Relaxed point defects in CaLaCoNbO6 (Pc)

Each is one defect in a periodic cell, named by the atoms that it adds and removes. Nearby atoms may have rearranged, and its site needn't be the most stable one. Unless it was free, the lattice is the bulk crystal's, which may come from another functional.

One O vacancy (Ca8Co8La8Nb8O47, net moment 0.9 μB), relaxed in r2SCAN:
79
Lattice="-11.0459 0 -0.0016 -5.5014 5.6663 7.8799 11.0029 0 -15.7597" pbc="T T T"
O -1.268 0.291 -13.483
O 4.253 0.292 -13.483
O 2.162 1.239 -11.896
O 7.761 1.207 -11.878
La -0.159 1.715 -11.879
La 5.384 1.688 -11.837
O -1.69 3.092 -10.255
O 4.274 0.23 -10.249
O 3.797 3.159 -10.235
Co -2.831 1.402 -9.89
Co 2.624 1.444 -9.878
O 0.955 2.642 -9.454
O 6.459 2.638 -9.474
O -0.604 4.426 -7.965
O 4.958 4.439 -7.958
Ca 5.487 1.147 -7.902
O -2.365 1.537 -7.874
O 3.16 1.538 -7.858
La -2.946 3.978 -7.923
La 2.619 3.99 -7.931
Ca -0.029 1.143 -7.839
O -4.489 2.524 -6.277
O 1.05 2.538 -6.279
O -3.932 5.447 -6.297
O 1.578 5.459 -6.31
Nb -2.862 1.399 -5.949
Nb 2.641 1.405 -5.946
Co -0.118 4.241 -5.942
Co -5.621 4.264 -5.924
O -6.824 0.25 -5.595
O -1.28 0.274 -5.573
O 3.732 3.033 -5.556
O -1.815 3.041 -5.546
O -3.349 1.266 -4.004
O 2.197 1.276 -4.004
La -5.687 1.661 -4.045
La -0.166 1.693 -3.967
Ca 2.666 4.505 -4.042
Ca -2.798 4.57 -3.996
O 0.384 4.124 -3.921
O -5.171 4.198 -3.853
O -6.727 0.205 -2.411
O -1.197 0.214 -2.378
O -7.277 3.276 -2.354
O -1.748 3.199 -2.339
Co -8.387 1.441 -1.988
Co -2.835 1.43 -1.979
Nb -0.11 4.295 -2.025
Nb -5.564 4.138 -1.93
O -9.551 5.43 -1.692
O 0.936 2.639 -1.606
O -4.155 5.462 -1.622
O -4.583 2.599 -1.529
O -6.188 4.531 -0.118
O -0.521 4.461 -0.075
Ca -0.008 1.107 0.002
O -7.848 1.581 0.013
O -2.309 1.599 0.029
La -8.497 4 -0.044
La -2.826 4.038 0.02
Ca -5.545 1.049 0.084
O -9.99 2.501 1.597
O -4.453 2.521 1.594
O -9.483 5.472 1.595
O -3.976 5.471 1.568
Nb -8.349 1.414 1.932
Nb -2.83 1.41 1.931
Co -11.12 4.249 1.963
Co -5.618 4.249 1.951
O -7.305 3.051 2.348
O -1.791 3.068 2.345
Ca -8.272 4.575 3.933
O -10.576 4.101 3.974
O -5.064 4.104 3.969
Ca -13.806 4.57 3.955
Nb -11.108 4.28 5.877
Nb -5.587 4.282 5.867
O -15.037 5.408 6.216
O -9.534 5.417 6.25
